Relaxed structures: AgAlO2

Hydrostatic pressure was applied to AgAlO2. The atoms and the lattice relaxed at each pressure.

AgAlO2 (R-3m), relaxed in HSE12 (VASP):
{"group": "R-3m", "cell": {"a": 2.88, "c": 18.286}, "sites": [["Ag", "3a", 0, 0, 0], ["Al", "3b", 0, 0, 0.5], ["O", "6c", 0, 0, 0.1147]]}

AgAlO2 (R-3m), at 1.5 GPa, relaxed in r2SCAN (VASP):
{"group": "R-3m", "cell": {"a": 2.87, "c": 18.344}, "sites": [["Ag", "3a", 0, 0, 0], ["Al", "3b", 0, 0, 0.5], ["O", "6c", 0, 0, 0.1147]]}

AgAlO2 (R-3m), at 1.5 GPa, relaxed in PBEsol (VASP):
{"group": "R-3m", "cell": {"a": 2.872, "c": 18.235}, "sites": [["Ag", "3a", 0, 0, 0], ["Al", "3b", 0, 0, 0.5], ["O", "6c", 0, 0, 0.1142]]}

AgAlO2 (R-3m), at 1.5 GPa, relaxed in LDA (Quantum ESPRESSO):
{"group": "R-3m", "cell": {"a": 2.844, "c": 18.099}, "sites": [["Ag", "3a", 0, 0, 0], ["Al", "3b", 0, 0, 0.5], ["O", "6c", 0, 0, 0.1141]]}

AgAlO2 (R-3m), at 1.5 GPa, relaxed in HSE12 (VASP):
{"group": "R-3m", "cell": {"a": 2.87, "c": 18.25}, "sites": [["Ag", "3a", 0, 0, 0], ["Al", "3b", 0, 0, 0.5], ["O", "6c", 0, 0, 0.1146]]}

AgAlO2 (R-3m), at 1.5 GPa, relaxed in HSE06 (VASP):
{"group": "R-3m", "cell": {"a": 2.879, "c": 18.294}, "sites": [["Ag", "3a", 0, 0, 0], ["Al", "3b", 0, 0, 0.5], ["O", "6c", 0, 0, 0.1146]]}

AgAlO2 (R-3m), at 3 GPa, relaxed in r2SCAN (VASP):
{"group": "R-3m", "cell": {"a": 2.861, "c": 18.308}, "sites": [["Ag", "3a", 0, 0, 0], ["Al", "3b", 0, 0, 0.5], ["O", "6c", 0, 0, 0.1146]]}

AgAlO2 (R-3m), at 3 GPa, relaxed in PBEsol (VASP):
{"group": "R-3m", "cell": {"a": 2.863, "c": 18.201}, "sites": [["Ag", "3a", 0, 0, 0], ["Al", "3b", 0, 0, 0.5], ["O", "6c", 0, 0, 0.1141]]}

AgAlO2 (R-3m), at 3 GPa, relaxed in LDA (Quantum ESPRESSO):
{"group": "R-3m", "cell": {"a": 2.835, "c": 18.069}, "sites": [["Ag", "3a", 0, 0, 0], ["Al", "3b", 0, 0, 0.5], ["O", "6c", 0, 0, 0.114]]}

AgAlO2 (R-3m), at 3 GPa, relaxed in HSE12 (VASP):
{"group": "R-3m", "cell": {"a": 2.861, "c": 18.215}, "sites": [["Ag", "3a", 0, 0, 0], ["Al", "3b", 0, 0, 0.5], ["O", "6c", 0, 0, 0.1145]]}

AgAlO2 (R-3m), at 3 GPa, relaxed in HSE06 (VASP):
{"group": "R-3m", "cell": {"a": 2.87, "c": 18.258}, "sites": [["Ag", "3a", 0, 0, 0], ["Al", "3b", 0, 0, 0.5], ["O", "6c", 0, 0, 0.1145]]}

AgAlO2 (R-3m), at 6 GPa, relaxed in r2SCAN (VASP):
{"group": "R-3m", "cell": {"a": 2.844, "c": 18.241}, "sites": [["Ag", "3a", 0, 0, 0], ["Al", "3b", 0, 0, 0.5], ["O", "6c", 0, 0, 0.1144]]}

AgAlO2 (R-3m), at 6 GPa, relaxed in PBEsol (VASP):
{"group": "R-3m", "cell": {"a": 2.845, "c": 18.138}, "sites": [["Ag", "3a", 0, 0, 0], ["Al", "3b", 0, 0, 0.5], ["O", "6c", 0, 0, 0.1139]]}

AgAlO2 (R-3m), at 6 GPa, relaxed in LDA (Quantum ESPRESSO):
{"group": "R-3m", "cell": {"a": 2.819, "c": 18.013}, "sites": [["Ag", "3a", 0, 0, 0], ["Al", "3b", 0, 0, 0.5], ["O", "6c", 0, 0, 0.1138]]}

AgAlO2 (R-3m), at 6 GPa, relaxed in HSE12 (VASP):
{"group": "R-3m", "cell": {"a": 2.844, "c": 18.149}, "sites": [["Ag", "3a", 0, 0, 0], ["Al", "3b", 0, 0, 0.5], ["O", "6c", 0, 0, 0.1144]]}

AgAlO2 (R-3m), at 6 GPa, relaxed in HSE06 (VASP):
{"group": "R-3m", "cell": {"a": 2.852, "c": 18.191}, "sites": [["Ag", "3a", 0, 0, 0], ["Al", "3b", 0, 0, 0.5], ["O", "6c", 0, 0, 0.1143]]}
